Relaxed structures: P63/mmc Re(0001) on P4/mmm MnPt(101)

4 cells of Re(0001) on 1 of MnPt(101), with [11-20] along [1-1-1]; the film is strained by +2.7% and −3.1% in the plane and +0.1% along its normal. The learned potential PET-MAD placed the film on the substrate, for up to three pairs of terminations. DFT then relaxed up to 6 Å on each side of the interface, with the rest of the substrate held and the rest of the film rigid, and the same atoms of each slab alone.

The interface (Mn12Pt12Re24), relaxed in r2SCAN+rVV10:
48
Lattice="5.4112 0 0 2.4604 4.8195 0 0 0 38.4" pbc="T T F"
Mn 0.495 0.303 7.012
Pt 3.2 0.303 7.012
Pt 1.725 2.713 7.012
Mn 4.431 2.713 7.012
Mn 1.97 1.206 9.246
Pt 4.676 1.206 9.246
Pt 3.2 3.616 9.246
Mn 5.906 3.616 9.246
Mn 3.445 2.11 11.48
Pt 6.151 2.11 11.48
Pt 4.676 4.519 11.48
Mn 7.381 4.519 11.48
Mn 0.982 0.601 13.708
Pt 3.685 0.599 13.711
Pt 2.209 3.009 13.711
Mn 4.918 3.011 13.708
Mn 2.447 1.499 15.949
Pt 5.152 1.498 15.935
Pt 3.676 3.908 15.935
Mn 6.383 3.908 15.949
Mn 3.905 2.392 18.17
Pt 6.612 2.392 18.179
Pt 5.136 4.802 18.179
Mn 7.841 4.801 18.17
Re 1.312 0.804 20.478
Re 4.027 0.81 20.481
Re 2.552 3.22 20.481
Re 5.247 3.213 20.478
Re 3.916 2.399 22.613
Re 6.63 2.404 22.614
Re 5.155 4.813 22.614
Re 7.852 4.808 22.613
Re 1.321 0.809 24.926
Re 4.026 0.809 24.928
Re 2.551 3.219 24.928
Re 5.257 3.219 24.925
Re 3.912 2.396 27.095
Re 6.617 2.396 27.095
Re 5.142 4.805 27.095
Re 7.848 4.805 27.095
Re 1.311 0.804 29.355
Re 4.017 0.804 29.355
Re 2.542 3.214 29.355
Re 5.247 3.214 29.355
Re 3.907 2.394 31.482
Re 6.613 2.394 31.482
Re 5.137 4.804 31.482
Re 7.843 4.804 31.482

The strained slab of P63/mmc Re(0001) alone (Re24), relaxed in r2SCAN+rVV10:
24
Lattice="5.4112 0 0 2.4604 4.8195 0 0 0 24" pbc="T T F"
Re 1.32 0.81 6.522
Re 4.026 0.81 6.521
Re 2.55 3.22 6.521
Re 5.256 3.22 6.522
Re 3.927 2.407 8.617
Re 6.633 2.407 8.617
Re 5.158 4.816 8.617
Re 7.863 4.816 8.617
Re 1.32 0.81 10.935
Re 4.026 0.81 10.935
Re 2.551 3.22 10.935
Re 5.256 3.22 10.935
Re 3.906 2.393 13.107
Re 6.612 2.393 13.107
Re 5.137 4.803 13.107
Re 7.842 4.803 13.107
Re 1.306 0.802 15.367
Re 4.011 0.802 15.367
Re 2.536 3.212 15.367
Re 5.242 3.212 15.367
Re 3.902 2.392 17.493
Re 6.607 2.392 17.493
Re 5.132 4.802 17.493
Re 7.837 4.802 17.493
